Relaxed structures from a DFT study of Al(CH3CH(CH2)CH3)(CH2CHCH2) adsorbed on Al/Ir-terminated IrAl(110)

They can include metastable forms and reference structures, such as a clean host or a free molecule. Learned potentials proposed many of the starting structures, and made any amorphous part.

A slab (Al33C7H14Ir32), relaxed in rev-vdW-DF2 with the first 32 atoms held:
86
Lattice="10.4141 0 0 -3.4714 9.8185 0 0 0 25" pbc="T T F"
Ir 0.868 1.227 6
Al 3.471 1.227 6
Ir 6.075 1.227 6
Al 8.678 1.227 6
Al 0 3.682 6
Ir 2.603 3.682 6
Al 5.207 3.682 6
Ir 7.81 3.682 6
Ir -0.868 6.136 6
Al 1.736 6.136 6
Ir 4.339 6.136 6
Al 6.943 6.136 6
Al -1.736 8.591 6
Ir 0.868 8.591 6
Al 3.471 8.591 6
Ir 6.075 8.591 6
Al 0 0 8.126
Ir 2.603 0 8.126
Al 5.207 0 8.126
Ir 7.81 0 8.126
Ir -0.868 2.455 8.126
Al 1.736 2.455 8.126
Ir 4.339 2.455 8.126
Al 6.943 2.455 8.126
Al -1.736 4.909 8.126
Ir 0.868 4.909 8.126
Al 3.471 4.909 8.126
Ir 6.075 4.909 8.126
Ir -2.603 7.364 8.126
Al 0 7.364 8.126
Ir 2.603 7.364 8.126
Al 5.207 7.364 8.126
Ir 0.866 1.226 10.2
Ir 6.059 1.237 10.194
Ir 2.579 3.707 10.239
Ir 7.805 3.687 10.204
Ir -0.836 6.109 10.227
Ir 4.343 6.133 10.211
Ir 0.861 8.597 10.192
Al 3.478 8.606 10.244
Ir 6.079 8.588 10.194
Al 3.462 1.224 10.255
Al 8.671 1.219 10.258
Al -0.003 3.676 10.3
Al 5.205 3.686 10.307
Al 1.738 6.147 10.304
Al 6.945 6.141 10.261
Al -1.739 8.584 10.276
Ir 2.611 0.007 12.277
Ir 4.332 2.446 12.329
Ir 9.526 2.408 12.274
Ir 6.066 4.917 12.349
Ir 7.805 7.337 12.271
Ir 2.632 7.455 12.257
Ir 4.337 9.806 12.27
Al 1.746 2.437 12.448
Ir 0.859 4.918 12.44
Al 0.001 7.397 12.437
Al 6.941 2.425 12.479
Al 8.641 4.882 12.469
Al 3.44 4.989 12.504
Al 6.935 9.784 12.519
Al 5.217 0.049 12.57
Al 5.223 7.367 12.557
Al 4.835 3.842 14.382
C 1.634 4.442 14.5
C 0.468 5.272 14.574
H 1.458 3.385 14.75
H -0.464 4.816 14.924
C 3.021 4.91 14.861
H 3.071 6.014 14.876
H 0.604 6.304 14.916
H 7.351 2.419 14.966
H 5.424 0.867 15.525
H 3.221 4.585 15.904
H 7.016 0.23 16.01
C 6.898 2.414 15.986
C 5.828 3.514 16.066
C 6.283 1.031 16.197
H 6.298 4.49 16.295
H 8.54 3.624 16.765
H 8.83 1.866 16.854
H 5.137 3.305 16.904
C 8.062 2.65 16.953
H 5.916 0.931 17.232
H 7.704 2.648 17.996

A slab (Al33C7H14Ir32), relaxed in rev-vdW-DF2 with the first 32 atoms held:
86
Lattice="10.4141 0 0 -3.4714 9.8185 0 0 0 25" pbc="T T F"
Ir 0.868 1.227 6
Al 3.471 1.227 6
Ir 6.075 1.227 6
Al 8.678 1.227 6
Al 0 3.682 6
Ir 2.603 3.682 6
Al 5.207 3.682 6
Ir 7.81 3.682 6
Ir -0.868 6.136 6
Al 1.736 6.136 6
Ir 4.339 6.136 6
Al 6.943 6.136 6
Al -1.736 8.591 6
Ir 0.868 8.591 6
Al 3.471 8.591 6
Ir 6.075 8.591 6
Al 0 0 8.126
Ir 2.603 0 8.126
Al 5.207 0 8.126
Ir 7.81 0 8.126
Ir -0.868 2.455 8.126
Al 1.736 2.455 8.126
Ir 4.339 2.455 8.126
Al 6.943 2.455 8.126
Al -1.736 4.909 8.126
Ir 0.868 4.909 8.126
Al 3.471 4.909 8.126
Ir 6.075 4.909 8.126
Ir -2.603 7.364 8.126
Al 0 7.364 8.126
Ir 2.603 7.364 8.126
Al 5.207 7.364 8.126
Ir 0.875 1.221 10.192
Ir 6.071 1.23 10.194
Al 8.671 1.212 10.244
Ir 2.571 3.709 10.227
Ir 7.806 3.685 10.211
Ir -0.843 6.111 10.239
Ir 4.345 6.131 10.204
Ir 0.87 8.592 10.2
Ir 6.09 8.581 10.194
Al 3.474 1.234 10.276
Al -0.002 3.672 10.304
Al 5.205 3.678 10.261
Al 1.738 6.142 10.3
Al 6.944 6.133 10.307
Al -1.726 8.594 10.255
Al 3.479 8.599 10.258
Ir 7.812 0.013 12.27
Ir 9.517 2.363 12.257
Ir 4.344 2.481 12.271
Ir 6.084 4.901 12.348
Ir -2.596 7.372 12.329
Ir 2.623 7.41 12.273
Ir -0.876 9.811 12.277
Al 1.735 2.422 12.436
Ir 0.877 4.9 12.439
Al -0.011 7.382 12.448
Al 5.214 0.034 12.519
Al -1.704 4.83 12.503
Al 3.509 4.936 12.469
Al 5.208 7.393 12.48
Al 6.926 2.452 12.557
Al 6.933 9.77 12.57
Al 7.314 5.976 14.381
C 0.101 5.376 14.499
C 1.267 4.544 14.573
H 0.278 6.433 14.75
H 1.13 3.513 14.915
H -1.336 3.805 14.873
C -1.286 4.908 14.859
H 2.199 4.999 14.923
H 4.804 7.412 14.967
H 6.747 8.943 15.523
H -1.486 5.233 15.902
C 5.258 7.412 15.987
H 5.165 9.596 16.018
C 6.316 6.299 16.063
C 5.889 8.787 16.198
H 5.833 5.326 16.28
H 3.603 6.219 16.763
H 7.002 6.493 16.909
H 3.334 7.98 16.857
C 4.093 7.187 16.954
H 6.263 8.879 17.232
H 4.451 7.18 17.997

A slab (Al33C7H14Ir32), relaxed in rev-vdW-DF2 with the first 32 atoms held:
86
Lattice="10.4141 0 0 -3.4714 9.8185 0 0 0 25" pbc="T T F"
Ir 0.868 1.227 6
Al 3.471 1.227 6
Ir 6.075 1.227 6
Al 8.678 1.227 6
Al 0 3.682 6
Ir 2.603 3.682 6
Al 5.207 3.682 6
Ir 7.81 3.682 6
Ir -0.868 6.136 6
Al 1.736 6.136 6
Ir 4.339 6.136 6
Al 6.943 6.136 6
Al -1.736 8.591 6
Ir 0.868 8.591 6
Al 3.471 8.591 6
Ir 6.075 8.591 6
Al 0 0 8.126
Ir 2.603 0 8.126
Al 5.207 0 8.126
Ir 7.81 0 8.126
Ir -0.868 2.455 8.126
Al 1.736 2.455 8.126
Ir 4.339 2.455 8.126
Al 6.943 2.455 8.126
Al -1.736 4.909 8.126
Ir 0.868 4.909 8.126
Al 3.471 4.909 8.126
Ir 6.075 4.909 8.126
Ir -2.603 7.364 8.126
Al 0 7.364 8.126
Ir 2.603 7.364 8.126
Al 5.207 7.364 8.126
Ir 0.875 1.221 10.192
Ir 6.07 1.23 10.194
Al 8.671 1.212 10.244
Ir 2.571 3.709 10.227
Ir 7.806 3.685 10.211
Ir -0.844 6.111 10.24
Ir 4.345 6.131 10.204
Ir 0.869 8.592 10.2
Ir 6.09 8.582 10.194
Al 3.474 1.234 10.276
Al -0.002 3.672 10.304
Al 5.204 3.677 10.26
Al 1.738 6.142 10.3
Al 6.945 6.133 10.307
Al -1.727 8.594 10.256
Al 3.479 8.599 10.258
Ir 7.812 0.012 12.271
Ir 9.517 2.363 12.257
Ir 4.344 2.481 12.271
Ir 6.083 4.9 12.347
Ir -2.598 7.372 12.331
Ir 2.623 7.411 12.274
Ir -0.876 9.811 12.277
Al 1.735 2.422 12.436
Ir 0.876 4.9 12.439
Al -0.011 7.381 12.448
Al 5.214 0.035 12.519
Al -1.705 4.829 12.506
Al 3.508 4.936 12.469
Al 5.207 7.393 12.478
Al 6.926 2.451 12.557
Al 6.933 9.77 12.571
Al 7.309 5.974 14.381
C 0.1 5.376 14.499
C 1.266 4.545 14.574
H 0.277 6.433 14.75
H 1.128 3.513 14.915
H -1.338 3.805 14.878
C -1.288 4.909 14.858
H 2.198 5 14.924
H 4.733 7.284 14.967
H 6.576 8.937 15.528
H -1.489 5.238 15.9
C 5.185 7.315 15.988
H 4.952 9.489 16.006
C 6.313 6.273 16.068
C 5.725 8.729 16.198
H 5.896 5.275 16.309
H 3.614 6.016 16.772
H 3.224 7.755 16.85
H 6.997 6.524 16.9
C 4.036 7.017 16.954
H 6.083 8.85 17.234
H 4.39 7.044 17.998

A slab (Al33C7H14Ir32), relaxed in rev-vdW-DF2 with the first 32 atoms held:
86
Lattice="10.4141 0 0 -3.4714 9.8185 0 0 0 25" pbc="T T F"
Ir 0.868 1.227 6
Al 3.471 1.227 6
Ir 6.075 1.227 6
Al 8.678 1.227 6
Al 0 3.682 6
Ir 2.603 3.682 6
Al 5.207 3.682 6
Ir 7.81 3.682 6
Ir -0.868 6.136 6
Al 1.736 6.136 6
Ir 4.339 6.136 6
Al 6.943 6.136 6
Al -1.736 8.591 6
Ir 0.868 8.591 6
Al 3.471 8.591 6
Ir 6.075 8.591 6
Al 0 0 8.126
Ir 2.603 0 8.126
Al 5.207 0 8.126
Ir 7.81 0 8.126
Ir -0.868 2.455 8.126
Al 1.736 2.455 8.126
Ir 4.339 2.455 8.126
Al 6.943 2.455 8.126
Al -1.736 4.909 8.126
Ir 0.868 4.909 8.126
Al 3.471 4.909 8.126
Ir 6.075 4.909 8.126
Ir -2.603 7.364 8.126
Al 0 7.364 8.126
Ir 2.603 7.364 8.126
Al 5.207 7.364 8.126
Ir 0.901 1.211 10.238
Ir 6.081 1.224 10.193
Ir 2.6 3.684 10.209
Al 5.22 3.694 10.249
Ir 7.823 3.671 10.194
Ir -0.861 6.134 10.203
Ir 4.336 6.139 10.195
Ir 0.83 8.614 10.228
Ir 6.074 8.588 10.2
Al 3.48 1.234 10.305
Al 8.677 1.215 10.25
Al 0.004 3.68 10.301
Al 1.74 6.143 10.256
Al 6.938 6.127 10.26
Al -1.741 8.587 10.305
Al 3.465 8.587 10.277
Ir 7.816 0.013 12.276
Ir 9.536 2.438 12.319
Ir 4.411 2.511 12.261
Ir 0.876 4.905 12.336
Ir 6.066 4.907 12.277
Ir 2.576 7.348 12.269
Ir 7.771 7.327 12.279
Ir 2.614 0.002 12.445
Al 5.238 0.009 12.438
Al 10.395 0 12.446
Al 1.813 2.456 12.507
Al 8.65 4.898 12.475
Al -0.018 7.322 12.472
Al 5.174 7.348 12.522
Al 6.983 2.483 12.58
Al 3.468 4.924 12.552
Al 0.251 3.417 14.368
C 1.891 0.587 14.506
C -0.401 9.594 14.585
H 0.957 0.057 14.748
H 3.992 0.261 14.924
C 1.846 2.049 14.872
H 2.864 2.476 14.92
H -0.512 8.565 14.94
H -0.135 6.276 15.329
H 8.788 4.286 15.834
H 2.072 5.262 15.79
H 1.443 2.115 15.905
C -0.53 4.264 15.985
C -0.019 5.689 16.264
C 1.47 5.683 16.613
H 1.848 6.7 16.804
H -0.358 3.63 16.876
H -1.905 6.437 17.071
C -0.842 6.387 17.351
H 1.654 5.077 17.516
H -0.484 7.415 17.528
H -0.77 5.839 18.305

A slab (Al33C7H14Ir32), relaxed in rev-vdW-DF2 with the first 32 atoms held:
86
Lattice="10.4141 0 0 -3.4714 9.8185 0 0 0 25" pbc="T T F"
Ir 0.868 1.227 6
Al 3.471 1.227 6
Ir 6.075 1.227 6
Al 8.678 1.227 6
Al 0 3.682 6
Ir 2.603 3.682 6
Al 5.207 3.682 6
Ir 7.81 3.682 6
Ir -0.868 6.136 6
Al 1.736 6.136 6
Ir 4.339 6.136 6
Al 6.943 6.136 6
Al -1.736 8.591 6
Ir 0.868 8.591 6
Al 3.471 8.591 6
Ir 6.075 8.591 6
Al 0 0 8.126
Ir 2.603 0 8.126
Al 5.207 0 8.126
Ir 7.81 0 8.126
Ir -0.868 2.455 8.126
Al 1.736 2.455 8.126
Ir 4.339 2.455 8.126
Al 6.943 2.455 8.126
Al -1.736 4.909 8.126
Ir 0.868 4.909 8.126
Al 3.471 4.909 8.126
Ir 6.075 4.909 8.126
Ir -2.603 7.364 8.126
Al 0 7.364 8.126
Ir 2.603 7.364 8.126
Al 5.207 7.364 8.126
Ir 0.87 1.224 10.192
Ir 6.068 1.23 10.203
Ir 2.607 3.676 10.202
Ir 7.791 3.695 10.2
Ir 4.357 6.123 10.2
Ir -0.902 6.166 10.23
Ir 0.863 8.597 10.191
Ir 6.114 8.565 10.235
Al 3.472 1.23 10.263
Al 8.677 1.229 10.27
Al -0.005 3.684 10.27
Al 5.197 3.667 10.266
Al 1.738 6.138 10.268
Al 6.952 6.146 10.328
Al -1.734 8.597 10.309
Al 3.475 8.59 10.272
Ir 2.627 0.044 12.279
Ir 7.815 0.004 12.277
Ir 4.337 2.447 12.298
Ir 9.544 2.453 12.277
Ir 0.86 4.917 12.271
Ir 2.601 7.366 12.276
Ir 6.053 4.876 12.351
Al 8.667 4.869 12.448
Al 0.032 7.376 12.438
Al 5.176 7.362 12.45
Al -0.003 0.038 12.463
Al 1.716 2.472 12.501
Al 6.962 2.452 12.511
Al 3.456 4.931 12.479
Ir -2.59 7.399 12.498
Al 1.754 9.809 12.512
H 4.385 2.562 14.491
C -1.762 7.151 14.54
Al 5.89 5.132 14.748
C 7.361 7.745 14.698
H -0.884 7.777 14.75
H -1.631 6.119 14.892
H -3.045 8.83 14.876
C 6.273 6.983 15.418
H 5.313 7.535 15.357
H 2.837 4.253 15.523
H 2.184 2.602 15.633
C 4.368 2.688 15.631
H 3.745 0.608 15.828
H 5.512 0.847 15.881
C 2.998 3.261 15.979
C 5.493 3.649 16.017
H 6.453 3.098 16.087
C 4.545 1.277 16.188
H 6.53 6.977 16.496
H 5.304 4.061 17.026
H 2.899 3.376 17.071
H 4.514 1.289 17.291
